Relaxed surfaces of Fe4AlGe (P3m1)

Miller indices refer to the conventional cell with roughly a = 4.1 Å, c = 5.0 Å. A slab's termination, or an adsorbate's site, needn't be the most stable one. Unless it was free, the lattice is the bulk crystal's, which may come from another functional.

A (0001) slab (4 Al, 16 Fe and 4 Ge atoms, net moment 39 μB), relaxed in r2SCAN with the first 10 atoms held:
24
Lattice="4.0941 0 0 0 7.0912 0 0 0 24.2834" pbc="T T F"
Fe 0 2.364 10.543
Fe 2.047 5.909 10.543
Al 2.047 1.182 11.111
Al 0 4.727 11.111
Fe 0 0 12.142
Fe 2.047 3.546 12.142
Ge 0 2.364 13.121
Ge 2.047 5.909 13.121
Fe 2.047 1.182 13.688
Fe 0 4.727 13.688
Fe 0 0.07 7.378
Ge 2.047 5.833 7.908
Ge 0 2.469 8.015
Fe 2.047 1.12 8.613
Fe 0 4.8 8.623
Fe 2.047 3.555 9.566
Fe 0 7.088 9.742
Fe 2.047 3.539 14.552
Fe 0 0.017 14.743
Fe 2.047 5.812 15.51
Fe 0 2.488 15.656
Al 2.047 1.057 16.23
Al 0 4.95 16.37
Fe 2.047 3.545 16.886

A (0001) slab (4 Al, 16 Fe and 4 Ge atoms, net moment 39.7 μB), relaxed in r2SCAN with the first 13 atoms held:
24
Lattice="4.0941 0 0 0 7.0912 0 0 0 24.2834" pbc="T T F"
Fe 0 0.07 6.128
Ge 2.047 5.833 6.658
Ge 0 2.469 6.765
Fe 2.047 1.12 7.363
Fe 0 4.8 7.373
Fe 2.047 3.555 8.316
Fe 0 7.088 8.492
Fe 0 2.364 9.293
Fe 2.047 5.909 9.293
Al 2.047 1.182 9.861
Al 0 4.727 9.861
Fe 0 0 10.892
Fe 2.047 3.546 10.892
Ge 2.047 5.892 11.832
Ge 0 2.35 11.895
Fe 2.047 1.117 12.493
Fe 0 4.744 12.578
Fe 2.047 3.504 13.303
Fe 0 0.018 13.54
Fe 2.047 5.767 14.275
Fe 0 2.522 14.451
Al 2.047 1.045 15.028
Al 0 5.021 15.274
Fe 2.047 3.558 15.66

A (0001) slab (4 Al, 16 Fe and 4 Ge atoms, net moment 39.4 μB), relaxed in r2SCAN with the first 13 atoms held:
24
Lattice="4.0941 0 0 0 7.0912 0 0 0 24.2834" pbc="T T F"
Fe 2.047 3.545 6.148
Al 0 4.95 6.663
Al 2.047 1.057 6.803
Fe 0 2.488 7.377
Fe 2.047 5.812 7.523
Fe 0 0.017 8.29
Fe 2.047 3.539 8.482
Fe 2.047 1.182 9.346
Fe 0 4.727 9.346
Ge 0 2.364 9.913
Ge 2.047 5.909 9.913
Fe 0 0 10.892
Fe 2.047 3.546 10.892
Al 2.047 1.181 11.93
Al 0 4.738 11.962
Fe 0 2.388 12.549
Fe 2.047 5.897 12.59
Fe 0 0.007 13.305
Fe 2.047 3.547 13.508
Fe 2.047 1.102 14.443
Fe 0 4.804 14.465
Ge 0 2.461 15.074
Ge 2.047 5.812 15.234
Fe 0 0.059 15.683

A (0001) slab with C added as an adsorbate (8 Al, 1 C, 32 Fe and 8 Ge atoms, net moment 79.2 μB), relaxed in r2SCAN with the first 26 atoms held:
49
Lattice="4.0941 7.0912 0 -4.0941 7.0912 0 0 0 24.2834" pbc="T T F"
Fe -2.047 3.545 6.148
Fe 2.047 3.545 6.148
Al 0 4.95 6.663
Al 0 12.041 6.663
Al -2.047 8.148 6.803
Al 2.047 8.148 6.803
Fe 0 2.488 7.377
Fe 0 9.58 7.377
Fe -2.047 5.812 7.523
Fe 2.047 5.812 7.523
Fe 0 0.017 8.29
Fe 0 7.108 8.29
Fe -2.047 10.631 8.482
Fe 2.047 10.631 8.482
Fe 0 4.727 9.346
Fe -2.047 8.273 9.346
Fe 2.047 8.273 9.346
Fe 0 11.819 9.346
Ge 0 2.364 9.913
Ge -2.047 5.909 9.913
Ge 2.047 5.909 9.913
Ge 0 9.455 9.913
Fe 0 0 10.892
Fe -2.047 3.546 10.892
Fe 2.047 3.546 10.892
Fe 0 7.091 10.892
Al 2.128 8.307 11.941
Al -0.007 11.786 11.945
Al 0.015 4.581 12.025
Al -2.139 8.334 11.96
Fe -2.012 5.897 12.456
Fe 2.024 5.895 12.556
Fe 0.008 9.405 12.594
Fe -0.045 2.315 13.275
Fe -0.007 7.042 13.304
Fe 0.008 14.073 13.293
Fe -1.949 10.715 13.523
Fe 1.973 10.71 13.499
Fe 2.009 8.287 14.42
Fe -1.93 8.358 14.414
Fe 0.036 11.928 14.472
Fe 0.097 4.711 14.566
C 0.892 2.628 14.893
Ge -2.029 5.983 15.023
Ge 2.181 5.971 15.205
Ge 0.04 9.656 15.178
Fe 0.098 0.632 15.519
Fe 0.046 7.197 15.642
Ge -0.889 2.906 15.859

A (0001) slab with C added as an adsorbate (8 Al, 1 C, 32 Fe and 8 Ge atoms, net moment 79.7 μB), relaxed in r2SCAN with the first 26 atoms held:
49
Lattice="4.0941 7.0912 0 -4.0941 7.0912 0 0 0 24.2834" pbc="T T F"
Fe -2.047 3.545 6.148
Fe 2.047 3.545 6.148
Al 0 4.95 6.663
Al 0 12.041 6.663
Al -2.047 8.148 6.803
Al 2.047 8.148 6.803
Fe 0 2.488 7.377
Fe 0 9.58 7.377
Fe -2.047 5.812 7.523
Fe 2.047 5.812 7.523
Fe 0 0.017 8.29
Fe 0 7.108 8.29
Fe -2.047 10.631 8.482
Fe 2.047 10.631 8.482
Fe 0 4.727 9.346
Fe -2.047 8.273 9.346
Fe 2.047 8.273 9.346
Fe 0 11.819 9.346
Ge 0 2.364 9.913
Ge -2.047 5.909 9.913
Ge 2.047 5.909 9.913
Ge 0 9.455 9.913
Fe 0 0 10.892
Fe -2.047 3.546 10.892
Fe 2.047 3.546 10.892
Fe 0 7.091 10.892
Al 1.996 8.228 11.888
Al -0.198 4.883 12.044
Al -2.043 8.117 12.04
Al 0.198 11.93 12.051
Fe -0.12 2.495 12.344
Fe 2.071 5.81 12.535
Fe -0.027 9.514 12.538
Fe 0.096 7.123 13.325
Fe 4.021 7.196 13.32
Fe 2.002 10.499 13.506
Fe -2.04 5.927 13.587
Fe -2.024 10.615 13.567
C 0.987 1.826 13.665
Fe 2.02 8.142 14.404
Fe -0.123 4.819 14.566
Fe 0.088 11.837 14.564
Fe -1.918 8.016 14.762
Ge 0.062 9.457 15.134
Ge 2.068 5.742 15.175
Ge -0.2 2.446 15.258
Fe 0.054 7.01 15.749
Fe 0.036 14.116 15.684
Ge -2.034 5.724 16.044

A (0001) slab (8 Al, 32 Fe and 8 Ge atoms, net moment 80.1 μB), relaxed in r2SCAN with the first 26 atoms held:
48
Lattice="4.0941 7.0912 0 -4.0941 7.0912 0 0 0 24.2834" pbc="T T F"
Fe -2.047 3.545 6.148
Fe 2.047 3.545 6.148
Al 0 4.95 6.663
Al 0 12.041 6.663
Al -2.047 8.148 6.803
Al 2.047 8.148 6.803
Fe 0 2.488 7.377
Fe 0 9.58 7.377
Fe -2.047 5.812 7.523
Fe 2.047 5.812 7.523
Fe 0 0.017 8.29
Fe 0 7.108 8.29
Fe -2.047 10.631 8.482
Fe 2.047 10.631 8.482
Fe 0 4.727 9.346
Fe -2.047 8.273 9.346
Fe 2.047 8.273 9.346
Fe 0 11.819 9.346
Ge 0 2.364 9.913
Ge -2.047 5.909 9.913
Ge 2.047 5.909 9.913
Ge 0 9.455 9.913
Fe 0 0 10.892
Fe -2.047 3.546 10.892
Fe 2.047 3.546 10.892
Fe 0 7.091 10.892
Al 0.002 11.817 11.92
Al 0.001 4.566 12.03
Al -2.153 8.331 12.003
Al 2.159 8.333 11.999
Fe -2.004 5.9 12.521
Fe 2.008 5.905 12.523
Fe 0.006 9.438 12.499
Fe 0.002 7.099 13.315
Fe 0.002 14.056 13.312
Fe 0.005 2.326 13.376
Fe -1.951 10.7 13.468
Fe 1.958 10.697 13.48
Fe 0.001 11.861 14.449
Fe -2.139 8.301 14.532
Fe 2.132 8.284 14.52
Fe 0.002 4.693 14.553
Ge 0.006 9.52 15.037
Ge -2.07 5.867 15.152
Ge 2.072 5.859 15.158
Fe -0.003 0.17 15.678
Fe 0.002 7.128 15.652
Ge -0.019 2.586 15.785

A (0001) slab with O added as an adsorbate (8 Al, 32 Fe, 8 Ge and 1 O atoms, net moment 80 μB), relaxed in r2SCAN with the first 26 atoms held:
49
Lattice="4.0941 7.0912 0 -4.0941 7.0912 0 0 0 24.2834" pbc="T T F"
Fe -2.047 3.545 6.148
Fe 2.047 3.545 6.148
Al 0 4.95 6.663
Al 0 12.041 6.663
Al -2.047 8.148 6.803
Al 2.047 8.148 6.803
Fe 0 2.488 7.377
Fe 0 9.58 7.377
Fe -2.047 5.812 7.523
Fe 2.047 5.812 7.523
Fe 0 0.017 8.29
Fe 0 7.108 8.29
Fe -2.047 10.631 8.482
Fe 2.047 10.631 8.482
Fe 0 4.727 9.346
Fe -2.047 8.273 9.346
Fe 2.047 8.273 9.346
Fe 0 11.819 9.346
Ge 0 2.364 9.913
Ge -2.047 5.909 9.913
Ge 2.047 5.909 9.913
Ge 0 9.455 9.913
Fe 0 0 10.892
Fe -2.047 3.546 10.892
Fe 2.047 3.546 10.892
Fe 0 7.091 10.892
Al 2.043 8.284 11.885
Al -0.202 4.821 12.021
Al -2.053 8.098 12.034
Al 0.184 11.926 12.025
Fe 2.024 5.818 12.494
Fe -0.075 9.515 12.495
Fe 0.057 2.402 12.563
Fe 3.987 7.116 13.319
Fe 0.09 7.16 13.304
Fe 2.049 3.565 13.547
Fe 2.01 10.514 13.453
Fe -2.052 5.956 13.569
Fe 2.074 8.185 14.398
Fe -0.052 4.834 14.49
Fe 0.062 11.845 14.515
Fe -2.048 8.206 14.605
Ge 0.107 9.464 15.046
Ge -0.216 2.563 15.099
Ge 2.061 5.809 15.135
Fe -3.981 6.949 15.705
Fe -0.094 7.02 15.661
Ge -2.021 5.382 15.935
O -3.17 8.627 16.143

A (0001) slab (8 Al, 32 Fe and 8 Ge atoms, net moment 80 μB), relaxed in r2SCAN with the first 26 atoms held:
48
Lattice="4.0941 7.0912 0 -4.0941 7.0912 0 0 0 24.2834" pbc="T T F"
Fe -2.047 3.545 6.148
Fe 2.047 3.545 6.148
Al 0 4.95 6.663
Al 0 12.041 6.663
Al -2.047 8.148 6.803
Al 2.047 8.148 6.803
Fe 0 2.488 7.377
Fe 0 9.58 7.377
Fe -2.047 5.812 7.523
Fe 2.047 5.812 7.523
Fe 0 0.017 8.29
Fe 0 7.108 8.29
Fe -2.047 10.631 8.482
Fe 2.047 10.631 8.482
Fe 0 4.727 9.346
Fe -2.047 8.273 9.346
Fe 2.047 8.273 9.346
Fe 0 11.819 9.346
Ge 0 2.364 9.913
Ge -2.047 5.909 9.913
Ge 2.047 5.909 9.913
Ge 0 9.455 9.913
Fe 0 0 10.892
Fe -2.047 3.546 10.892
Fe 2.047 3.546 10.892
Fe 0 7.091 10.892
Al 2.046 8.282 11.889
Al -0.191 4.833 12.033
Al -2.049 8.102 12.036
Al 0.192 11.927 12.033
Fe 0.06 2.43 12.497
Fe 2.047 5.807 12.483
Fe -0.065 9.522 12.498
Fe 0.104 7.142 13.312
Fe 3.988 7.143 13.313
Fe -2.048 5.95 13.535
Fe 2.047 10.516 13.463
Fe 2.044 3.564 13.608
Fe 2.047 8.236 14.392
Fe -0.098 4.817 14.549
Fe 0.097 11.908 14.548
Fe -2.046 8.119 14.58
Ge -0.022 2.412 15.048
Ge 0.022 9.503 15.048
Ge 2.047 5.864 15.109
Fe -4.044 7.094 15.678
Fe -0.051 7.094 15.675
Ge -2.047 5.721 15.982

A (0001) slab with C added as an adsorbate (8 Al, 1 C, 32 Fe and 8 Ge atoms, net moment 79.2 μB), relaxed in r2SCAN with the first 26 atoms held:
49
Lattice="4.0941 7.0912 0 -4.0941 7.0912 0 0 0 24.2834" pbc="T T F"
Fe 0 0.07 6.128
Fe 0 7.162 6.128
Ge -2.047 5.833 6.658
Ge 2.047 5.833 6.658
Ge 0 2.469 6.765
Ge 0 9.56 6.765
Fe 0 4.8 7.373
Fe -2.047 8.212 7.363
Fe 2.047 8.212 7.363
Fe 0 11.891 7.373
Fe -2.047 3.555 8.316
Fe 2.047 3.555 8.316
Fe 0 7.088 8.492
Fe 0 14.179 8.492
Fe 0 2.364 9.293
Fe -2.047 5.909 9.293
Fe 2.047 5.909 9.293
Fe 0 9.455 9.293
Al 0 4.727 9.861
Al -2.047 8.273 9.861
Al 2.047 8.273 9.861
Al 0 11.819 9.861
Fe 0 0 10.892
Fe -2.047 3.546 10.892
Fe 2.047 3.546 10.892
Fe 0 7.091 10.892
Ge 2.047 5.812 11.752
Ge -2.047 5.987 11.829
Ge 0.003 2.36 11.912
Ge -0.003 9.451 11.912
Fe 2.047 8.135 12.417
Fe -0.055 4.733 12.552
Fe -2.047 8.334 12.571
Fe 0.055 11.825 12.552
Fe 2.047 10.487 13.301
Fe 2.047 3.596 13.395
Fe -4.044 7.102 13.463
Fe -0.05 7.102 13.463
Fe 2.047 6.046 14.122
Fe -2.047 5.604 14.261
Fe 0.069 2.431 14.459
Fe -0.069 9.522 14.459
Al 2.047 8.238 14.981
Al -2.047 7.874 15.099
Al 0.1 4.905 15.196
Al -0.1 11.996 15.196
Fe -2.047 3.547 15.642
C 2.047 5.014 15.634
Fe -2.047 10.227 15.842

A (0001) slab with C added as an adsorbate (8 Al, 1 C, 32 Fe and 8 Ge atoms, net moment 78.8 μB), relaxed in r2SCAN with the first 26 atoms held:
49
Lattice="4.0941 7.0912 0 -4.0941 7.0912 0 0 0 24.2834" pbc="T T F"
Fe 0 0.07 6.128
Fe 0 7.162 6.128
Ge -2.047 5.833 6.658
Ge 2.047 5.833 6.658
Ge 0 2.469 6.765
Ge 0 9.56 6.765
Fe 0 4.8 7.373
Fe -2.047 8.212 7.363
Fe 2.047 8.212 7.363
Fe 0 11.891 7.373
Fe -2.047 3.555 8.316
Fe 2.047 3.555 8.316
Fe 0 7.088 8.492
Fe 0 14.179 8.492
Fe 0 2.364 9.293
Fe -2.047 5.909 9.293
Fe 2.047 5.909 9.293
Fe 0 9.455 9.293
Al 0 4.727 9.861
Al -2.047 8.273 9.861
Al 2.047 8.273 9.861
Al 0 11.819 9.861
Fe 0 0 10.892
Fe -2.047 3.546 10.892
Fe 2.047 3.546 10.892
Fe 0 7.091 10.892
Ge -2.008 5.875 11.812
Ge 2.015 5.883 11.809
Ge 0.011 2.376 11.906
Ge 0.009 9.439 11.887
Fe -2.057 8.21 12.453
Fe 2.087 8.218 12.452
Fe 0.003 11.87 12.523
Fe 0.011 4.745 12.717
Fe -1.994 10.581 13.323
Fe 2.014 10.587 13.325
Fe 0.014 7.19 13.493
Fe 0.015 0.032 13.553
Fe 2.063 5.825 14.249
Fe -2.03 5.835 14.252
Fe 0.013 9.6 14.43
Fe 0.012 2.515 14.453
Al -2.012 8.21 14.965
Al 2.038 8.209 14.961
Al 0.019 12.019 15.18
Al 0.016 5.54 15.462
Fe -1.838 3.67 15.665
Fe 1.869 3.668 15.664
C 0.017 3.594 16.01

A (0001) slab (8 Al, 32 Fe and 8 Ge atoms, net moment 79.7 μB), relaxed in r2SCAN with the first 26 atoms held:
48
Lattice="4.0941 7.0912 0 -4.0941 7.0912 0 0 0 24.2834" pbc="T T F"
Fe 0 0.07 6.128
Fe 0 7.162 6.128
Ge -2.047 5.833 6.658
Ge 2.047 5.833 6.658
Ge 0 2.469 6.765
Ge 0 9.56 6.765
Fe 0 4.8 7.373
Fe -2.047 8.212 7.363
Fe 2.047 8.212 7.363
Fe 0 11.891 7.373
Fe -2.047 3.555 8.316
Fe 2.047 3.555 8.316
Fe 0 7.088 8.492
Fe 0 14.179 8.492
Fe 0 2.364 9.293
Fe -2.047 5.909 9.293
Fe 2.047 5.909 9.293
Fe 0 9.455 9.293
Al 0 4.727 9.861
Al -2.047 8.273 9.861
Al 2.047 8.273 9.861
Al 0 11.819 9.861
Fe 0 0 10.892
Fe -2.047 3.546 10.892
Fe 2.047 3.546 10.892
Fe 0 7.091 10.892
Ge -2.048 5.888 11.832
Ge 2.048 5.888 11.832
Ge 0 2.348 11.898
Ge 0 9.443 11.897
Fe -2.046 8.202 12.496
Fe 2.046 8.202 12.496
Fe 0 4.74 12.582
Fe 0 11.832 12.585
Fe -2.047 10.588 13.304
Fe 2.047 10.588 13.304
Fe 0 0.011 13.548
Fe 0 7.104 13.546
Fe -2.047 5.761 14.277
Fe 2.047 5.761 14.277
Fe 0 2.514 14.455
Fe 0 9.605 14.453
Al -2.045 8.13 15.032
Al 2.045 8.13 15.032
Al 0 5.013 15.277
Al 0 12.105 15.276
Fe -2.048 3.549 15.662
Fe 2.048 3.549 15.662
